Relaxed structures from a DFT study of a Si dangling bond (backed by three N) near the interface of Si3N4 on the polar faces of GaN

They can include metastable forms and reference structures, such as a clean host or a free molecule. Learned potentials proposed many of the starting structures, and made any amorphous part.

A reaction's end (Ga75H23N146OSi50), relaxed in HSE06:
295
Lattice="11.4786 0 0 -0.4415 11.4701 0 -0.2932 -0.2245 23.9293" pbc="T T T"
H 7.264 10.281 0.02
N 10.169 1.234 0.442
N 0.044 6.632 0.532
N 9.195 4.404 0.681
N 7.001 1.96 0.817
N 3.847 2.709 0.835
N 0.775 3.571 0.828
N 6.143 4.973 0.773
N 10.545 9.638 0.794
N 4.308 11.076 0.77
N 1.691 0.433 0.86
N 3.069 5.768 0.913
N 8.32 7.354 0.93
N 5.284 8.068 0.948
N 2.164 8.862 0.884
N 7.427 10.398 1.007
Ga 8.746 2.497 1.251
Ga 9.237 10.973 1.318
Ga 6.535 0.261 1.442
Ga 3.385 0.894 1.449
Ga 0.41 1.684 1.357
Ga 5.7 3.167 1.412
Ga 10.961 4.874 1.411
Ga 1.783 7.032 1.398
Ga 10.145 7.841 1.351
Ga 0.843 10.188 1.409
Ga 2.59 4.066 1.477
Ga 7.858 5.559 1.46
Ga 4.779 6.257 1.463
Ga 3.93 9.327 1.508
Ga 7.013 8.611 1.566
N 0.36 1.743 3.336
N 8.804 2.504 3.27
N 10.975 4.832 3.334
N 10.115 7.845 3.314
N 9.225 10.938 3.299
N 6.539 0.19 3.399
N 3.483 0.945 3.403
N 5.66 3.257 3.373
N 2.576 3.996 3.415
N 7.883 5.547 3.381
N 4.822 6.307 3.416
N 1.698 7.084 3.37
N 3.917 9.363 3.429
N 0.818 10.124 3.378
N 7.014 8.61 3.472
Ga 1.688 0.454 3.987
Ga 10.098 1.236 3.992
Ga 7.019 1.99 3.954
Ga 3.909 2.728 4.032
Ga 0.806 3.508 4
Ga 9.219 4.265 3.981
Ga 6.115 5.02 4.031
Ga 3.029 5.799 3.998
Ga -0.05 6.598 4.023
Ga 8.36 7.332 4.021
Ga 2.128 8.863 4.03
Ga 10.533 9.646 3.982
Ga 7.462 10.425 4.009
Ga 5.239 8.084 4.067
Ga 4.351 11.156 4.06
N 7.013 1.984 5.929
N 9.221 4.273 5.933
N 10.531 9.645 5.94
N 1.692 0.458 5.961
N 10.098 1.222 5.955
N 3.907 2.74 5.981
N 0.813 3.51 5.955
N 6.122 5.028 5.97
N 3.025 5.801 5.958
N -0.063 6.58 5.967
N 8.349 7.341 5.962
N 5.233 8.093 5.999
N 2.134 8.873 5.977
N 7.458 10.413 5.961
N 4.348 11.159 6.003
Ga 6.565 0.207 6.6
Ga 3.45 0.963 6.623
Ga 0.384 1.73 6.623
Ga 8.767 2.49 6.584
Ga 5.679 3.239 6.594
Ga 2.581 4.019 6.603
Ga 10.983 4.786 6.593
Ga 7.891 5.55 6.567
Ga 4.79 6.296 6.603
Ga 1.715 7.083 6.598
Ga 10.107 7.876 6.604
Ga 7.01 8.623 6.579
Ga 3.899 9.369 6.614
Ga 0.812 10.151 6.62
Ga 9.219 10.91 6.611
N 8.762 2.496 8.536
N 5.67 3.235 8.544
N 10.995 4.789 8.544
N 7.884 5.564 8.503
N 4.791 6.286 8.549
N 1.72 7.086 8.538
N 7 8.626 8.522
N 6.551 0.194 8.561
N 3.449 0.965 8.578
N 0.392 1.727 8.595
N 2.58 4.017 8.56
N 10.112 7.903 8.553
N 3.895 9.355 8.553
N 0.819 10.147 8.59
N 9.217 10.908 8.571
Ga 9.208 4.299 9.127
Ga -0.052 6.599 9.139
Ga 8.337 7.353 9.12
Ga 5.237 8.08 9.14
Ga 10.089 1.227 9.192
Ga 6.996 1.978 9.187
Ga 3.901 2.749 9.216
Ga 0.836 3.513 9.24
Ga 6.131 5.015 9.157
Ga 3.016 5.798 9.2
Ga 2.136 8.858 9.22
Ga 7.446 10.396 9.188
Ga 4.322 11.139 9.176
Ga 1.709 0.441 9.28
Ga 10.549 9.679 9.282
N 8.344 7.376 11.034
N 10.065 1.242 11.132
N 9.2 4.339 11.05
N 6.143 4.982 11.107
N 3.007 5.802 11.144
N -0.059 6.633 11.057
N 5.247 8.044 11.076
N 4.281 11.089 11.111
N 6.995 1.961 11.154
N 3.898 2.756 11.171
N 0.831 3.528 11.235
N 2.146 8.832 11.176
N 7.431 10.393 11.158
N 1.719 0.426 11.259
N 10.555 9.742 11.314
Ga 10.962 4.865 11.649
Ga 6.478 0.157 11.713
Ga 8.776 2.563 11.694
Ga 7.873 5.621 11.712
Ga 4.8 6.248 11.705
Ga 10.091 7.896 11.726
Ga 6.998 8.584 11.701
Ga 3.932 9.278 11.745
Ga 0.355 1.712 11.843
Ga 5.668 3.216 11.774
Ga 1.675 7.051 11.813
Ga 3.492 0.961 11.858
Ga 2.606 4.052 11.921
Ga 9.129 11.001 11.861
Ga 0.93 10.104 12.002
H 3.747 1.113 13.443
H 0.213 1.519 13.387
N 6.107 0.012 13.546
N 8.948 2.949 13.544
N 10.796 5.195 13.581
N 8.085 5.77 13.626
N 5.016 6.091 13.6
N 9.991 7.813 13.621
N 6.979 8.271 13.589
N 1.394 7.131 13.735
N 4.056 8.672 13.737
N 2.947 4.277 13.798
N 9.026 -0.001 13.933
N 5.575 3.128 13.87
H -0.016 4.534 14.005
N 1.565 9.814 13.952
H 6.544 3.382 14.09
Si 9.155 4.57 14.072
Si 8.397 7.411 14.142
H 4.263 9.605 14.122
Si 5.493 7.6 14.19
Si -0.226 6.834 14.254
Si 4.55 4.642 14.358
H 0.454 2.657 14.458
Si 2.38 8.336 14.474
H 9.322 10.976 14.483
Si 5.606 1.337 14.579
Si 6.96 11.183 14.615
Si 8.84 1.716 14.708
N 0.555 3.398 15.154
Si 0.898 10.599 15.245
N 7.261 1.375 15.28
Si 2.177 3.909 15.269
N 1.527 0.805 15.504
N 9.204 4.32 15.737
N 10.675 10.651 15.668
N 3.369 2.74 15.841
N 8.465 7.857 15.845
N 4.661 0.467 15.897
N 10.104 1.835 15.902
N 5.693 7.645 15.9
N 6.588 10.174 15.916
N -0.402 6.779 16
N 4.698 4.831 16.088
Si 10.613 3.457 16.164
N 2.805 8.04 16.162
Si -0.093 0.806 16.275
Si 3.026 1.179 16.275
H 9.042 5.106 16.351
N 1.946 5.25 16.403
Si 7.036 8.589 16.427
Si 9.799 7.581 16.887
Si 4.377 7.925 16.895
N 1.286 10.027 16.881
Si 5.275 10.867 16.909
Si 4.533 3.338 16.978
H 6.413 2.046 17.053
Si 0.48 5.744 17.135
Si 3.441 5.389 17.207
Si -0.365 10.197 17.287
N 4.247 9.579 17.508
N 11.061 4.212 17.604
Si 2.515 9.168 17.576
N 5.69 2.352 17.708
H 6.792 6.05 17.844
N 2.599 1.354 17.922
N 10.297 8.915 17.924
N -0.14 0.314 17.995
N 9.383 6.431 18.077
N 4.06 6.698 18.096
N 7.093 8.774 18.139
N 6.853 0.122 18.161
N 3.503 3.995 18.199
H 2.052 0.614 18.332
N 0.571 6.756 18.553
H 8.742 2.138 18.675
Si 7.916 5.99 18.792
Si 2.678 2.726 18.939
Si 7.376 10.365 18.865
Si 10.059 3.89 19.042
Si 5.909 1.277 19.14
N 9.653 2.208 19.116
N 8.353 4.427 19.332
N 2.103 8.847 19.305
Si 10.373 0.686 19.414
Si 10.549 6.512 19.358
N 8.985 10.676 19.489
Si 10.11 9.298 19.626
Si 6.507 8.133 19.701
Si 4.275 6.29 19.826
N 4.985 -0.057 19.936
Si 1.585 7.262 19.868
N 1.294 3.031 19.953
N 3.803 2.299 20.139
N 10.927 4.983 20.065
N 5.424 4.911 20.181
N 2.533 5.85 20.198
N 7.497 6.865 20.241
N 4.899 7.945 20.231
N 9.899 7.774 20.31
N 6.65 9.76 20.304
N 6.391 2.483 20.351
Si 7.115 4.04 20.436
N 2.141 0.326 20.488
Si 1.722 10.072 20.548
Si 1.122 4.66 20.587
N -0.021 9.889 20.572
Si 3.778 0.725 20.798
Si 4.894 3.37 20.756
Si 4.792 9.744 20.783
Si 1.138 1.606 21.044
N 10.999 0.935 21.132
H -0.378 10.7 21.091
N 0.708 7.364 21.526
Si 8.69 7.377 21.461
H 0.181 8.237 21.489
N 3.145 9.913 21.63
Si 7.266 10.096 21.905
N 8.379 0.282 22.147
N 7.387 4.268 22.171
H 2.598 7.354 22.227
N 0.785 4.838 22.308
N 8.207 8.748 22.314
N 4.532 3.638 22.421
N 9.547 6.026 22.354
N 5.537 10.154 22.383
H 7.578 0.824 22.487
N 4.08 0.933 22.474
Si 9.819 1.256 22.5
N 1.688 2.307 22.528
N 10.143 3.032 22.521
H 5.6 6.11 22.566
Si -0.173 6.234 22.63
O 3.392 7.101 22.71
Si 8.984 4.387 22.833
Si 5.82 4.711 22.946
Si 4.06 10.82 22.946
Si 3.441 2.403 23.041
Si 0.395 3.356 23.034
H 3.104 6.319 23.229
H 10.189 9.401 23.704
H 1.959 8.629 23.799
H 7.969 7.284 23.851
H 4.937 7.853 23.857

A reaction's end (Ga75H23N146OSi50), relaxed in HSE06:
295
Lattice="11.4786 0 0 -0.4415 11.4701 0 -0.2932 -0.2245 23.9293" pbc="T T T"
H 7.239 10.275 0.004
N 10.161 1.233 0.426
N 0.035 6.621 0.539
N 9.172 4.41 0.681
N 6.991 1.956 0.818
N 3.831 2.694 0.839
N 0.755 3.563 0.825
N 6.124 4.964 0.779
N 2.168 8.848 0.843
N 10.538 9.625 0.788
N 4.31 11.071 0.773
N 1.687 0.421 0.861
N 3.065 5.768 0.859
N 8.316 7.341 0.953
N 5.256 8.077 0.969
N 7.422 10.386 0.992
Ga 8.738 2.492 1.243
Ga 0.403 1.673 1.35
Ga 9.232 10.965 1.305
Ga 6.535 0.253 1.44
Ga 5.685 3.151 1.422
Ga 10.946 4.87 1.411
Ga 1.785 7.019 1.368
Ga 10.145 7.834 1.362
Ga 0.836 10.171 1.39
Ga 3.378 0.88 1.458
Ga 2.579 4.074 1.458
Ga 7.837 5.545 1.477
Ga 4.756 6.256 1.451
Ga 3.912 9.336 1.516
Ga 7.003 8.607 1.573
N 0.355 1.735 3.331
N 8.798 2.499 3.265
N 10.965 4.825 3.333
N 10.109 7.838 3.321
N 9.219 10.932 3.291
N 6.535 0.183 3.398
N 3.477 0.937 3.407
N 5.651 3.25 3.376
N 2.568 3.995 3.401
N 7.871 5.539 3.392
N 4.811 6.302 3.411
N 1.695 7.078 3.352
N 3.906 9.359 3.432
N 0.813 10.113 3.365
N 7.008 8.604 3.475
Ga 1.681 0.442 3.982
Ga 10.091 1.23 3.986
Ga 7.014 1.984 3.954
Ga 3.897 2.724 4.029
Ga 0.8 3.501 3.993
Ga 9.212 4.258 3.984
Ga 6.1 5.015 4.034
Ga 3.02 5.795 3.995
Ga -0.05 6.591 4.018
Ga 8.354 7.325 4.025
Ga 2.119 8.853 4.028
Ga 10.528 9.641 3.977
Ga 7.459 10.421 4.01
Ga 5.23 8.076 4.065
Ga 4.347 11.151 4.063
N 7.009 1.978 5.928
N 0.809 3.503 5.949
N 9.217 4.266 5.934
N 10.527 9.64 5.937
N 1.688 0.449 5.957
N 10.093 1.216 5.951
N 3.901 2.735 5.978
N 6.116 5.022 5.971
N 3.02 5.796 5.955
N -0.065 6.574 5.964
N 8.345 7.335 5.964
N 5.228 8.087 5.998
N 2.129 8.866 5.974
N 7.456 10.407 5.961
N 4.345 11.153 6.004
Ga 6.562 0.201 6.601
Ga 3.445 0.957 6.621
Ga 0.38 1.724 6.619
Ga 8.764 2.484 6.584
Ga 5.674 3.232 6.593
Ga 2.576 4.014 6.602
Ga 10.981 4.78 6.591
Ga 7.886 5.543 6.568
Ga 4.784 6.291 6.603
Ga 1.712 7.077 6.598
Ga 10.105 7.87 6.603
Ga 7.006 8.617 6.58
Ga 3.895 9.363 6.614
Ga 0.808 10.144 6.619
Ga 9.217 10.905 6.61
N 8.761 2.49 8.536
N 5.669 3.228 8.543
N 10.994 4.783 8.542
N 7.882 5.557 8.504
N 4.79 6.281 8.549
N 1.719 7.08 8.538
N 6.999 8.62 8.523
N 6.55 0.188 8.562
N 3.447 0.958 8.576
N 0.39 1.721 8.592
N 2.579 4.011 8.558
N 10.111 7.897 8.551
N 3.894 9.349 8.552
N 0.817 10.141 8.589
N 9.216 10.902 8.57
Ga 9.208 4.293 9.128
Ga -0.052 6.593 9.139
Ga 8.336 7.347 9.121
Ga 5.236 8.075 9.142
Ga 10.088 1.222 9.192
Ga 6.995 1.972 9.187
Ga 3.899 2.742 9.215
Ga 0.835 3.507 9.239
Ga 6.13 5.009 9.158
Ga 3.015 5.793 9.2
Ga 2.135 8.852 9.22
Ga 7.445 10.391 9.189
Ga 4.321 11.134 9.176
Ga 1.708 0.435 9.279
Ga 10.548 9.672 9.283
N 8.347 7.37 11.036
N 10.066 1.237 11.131
N 9.203 4.334 11.051
N 6.145 4.976 11.108
N 3.009 5.796 11.144
N -0.056 6.628 11.058
N 5.25 8.039 11.078
N 4.283 11.084 11.112
N 6.997 1.956 11.153
N 3.899 2.749 11.168
N 0.833 3.522 11.233
N 2.149 8.826 11.177
N 7.432 10.388 11.159
N 1.718 0.42 11.257
N 10.556 9.735 11.315
Ga 6.479 0.152 11.714
Ga 8.777 2.559 11.695
Ga 10.965 4.86 11.651
Ga 7.876 5.615 11.714
Ga 4.802 6.243 11.706
Ga 10.094 7.889 11.73
Ga 7.002 8.579 11.704
Ga 3.934 9.273 11.747
Ga 0.356 1.706 11.842
Ga 5.669 3.21 11.772
Ga 1.678 7.045 11.814
Ga 3.491 0.954 11.858
Ga 2.61 4.046 11.919
Ga 9.131 10.996 11.862
Ga 0.932 10.097 12.003
H 3.736 1.104 13.44
H 0.212 1.518 13.386
N 6.114 0.012 13.548
N 8.952 2.946 13.546
N 10.803 5.19 13.585
N 8.091 5.765 13.629
N 5.022 6.087 13.601
N 9.999 7.806 13.626
N 6.987 8.266 13.593
N 1.403 7.123 13.736
N 4.063 8.666 13.74
N 2.956 4.27 13.795
N 9.033 -0.005 13.933
N 5.583 3.123 13.869
H -0.009 4.528 14.007
N 1.572 9.804 13.954
H 6.552 3.378 14.085
Si 9.162 4.565 14.076
Si 8.405 7.405 14.147
H 4.269 9.599 14.125
Si 5.5 7.595 14.193
Si -0.215 6.828 14.26
Si 4.558 4.636 14.357
H 0.46 2.653 14.461
Si 2.387 8.329 14.478
H 9.329 10.971 14.483
Si 5.619 1.336 14.584
Si 6.967 11.18 14.617
Si 8.849 1.713 14.709
N 0.564 3.393 15.157
Si 0.908 10.592 15.246
N 7.271 1.373 15.283
Si 2.186 3.903 15.266
N 1.536 0.799 15.493
N 9.214 4.319 15.742
N 10.685 10.647 15.669
N 3.379 2.737 15.84
N 4.67 0.466 15.898
N 10.114 1.833 15.899
N 5.7 7.641 15.903
N 8.476 7.85 15.851
N 6.594 10.172 15.917
N -0.383 6.779 16.008
N 4.708 4.827 16.087
Si 10.623 3.455 16.171
N 2.811 8.033 16.167
Si -0.082 0.805 16.268
Si 3.033 1.174 16.268
H 9.053 5.106 16.355
N 1.958 5.247 16.394
Si 7.045 8.586 16.425
Si 9.815 7.581 16.891
Si 4.384 7.921 16.899
N 1.298 10.026 16.886
Si 5.28 10.864 16.912
Si 4.54 3.337 16.979
H 6.427 2.055 17.07
Si 0.504 5.743 17.143
Si 3.449 5.387 17.202
Si -0.354 10.2 17.289
N 4.251 9.574 17.511
N 11.075 4.21 17.611
Si 2.518 9.159 17.589
N 5.697 2.358 17.718
N 2.591 1.347 17.91
H 6.819 6.074 17.881
N 10.315 8.914 17.926
N -0.129 0.321 17.991
N 9.415 6.425 18.081
N 4.066 6.691 18.1
N 7.103 8.778 18.135
N 6.846 0.125 18.163
N 3.5 3.994 18.196
H 2.042 0.607 18.319
N 0.629 6.735 18.575
H 8.71 2.157 18.738
Si 7.953 6.016 18.82
Si 2.693 2.712 18.928
Si 7.381 10.372 18.855
Si 10.064 3.895 19.049
N 9.654 2.217 19.103
Si 5.9 1.282 19.152
N 2.115 8.84 19.323
Si 10.373 0.693 19.401
N 8.366 4.45 19.373
Si 10.594 6.503 19.355
N 8.992 10.682 19.469
Si 10.124 9.303 19.629
Si 6.523 8.144 19.695
Si 4.297 6.279 19.826
N 4.996 -0.085 19.948
Si 1.618 7.261 19.93
N 1.34 3.024 19.975
N 3.865 2.248 20.073
N 5.426 4.875 20.148
N 10.951 4.973 20.072
N 4.916 7.94 20.225
N 2.581 5.86 20.28
N 7.53 6.904 20.26
N 9.946 7.766 20.289
N 6.663 9.767 20.3
N 6.434 2.48 20.372
Si 7.088 4.081 20.439
N 2.148 0.309 20.494
Si 1.144 4.652 20.606
N -0.014 9.893 20.581
Si 1.732 10.052 20.568
Si 4.913 3.327 20.746
Si 3.784 0.701 20.791
Si 4.812 9.735 20.787
Si 1.138 1.589 21.045
N 10.993 0.949 21.124
H -0.372 10.696 21.107
Si 8.747 7.438 21.453
H 0.172 8.221 21.502
N 0.715 7.36 21.553
N 3.163 9.862 21.653
Si 7.318 10.16 21.875
N 8.36 0.354 22.099
N 7.287 4.408 22.192
N 8.395 8.903 22.237
N 0.782 4.825 22.316
H 7.542 0.911 22.357
N 4.516 3.517 22.406
N 9.543 6.056 22.362
N 5.568 10.161 22.381
N 4.048 0.889 22.473
Si 9.803 1.287 22.483
N 1.657 2.281 22.541
N 10.091 3.061 22.512
O 4.828 6.056 22.632
Si -0.16 6.234 22.639
H 6.149 7.308 22.551
H 6.684 7.789 22.73
Si 8.932 4.436 22.841
H 3.887 5.856 22.769
Si 4.071 10.795 22.948
Si 0.365 3.351 23.032
Si 5.683 4.668 22.971
Si 3.404 2.343 23.051
H 10.149 9.378 23.698
H 1.936 8.63 23.753
H 7.986 7.196 23.871
H 4.996 7.848 23.881
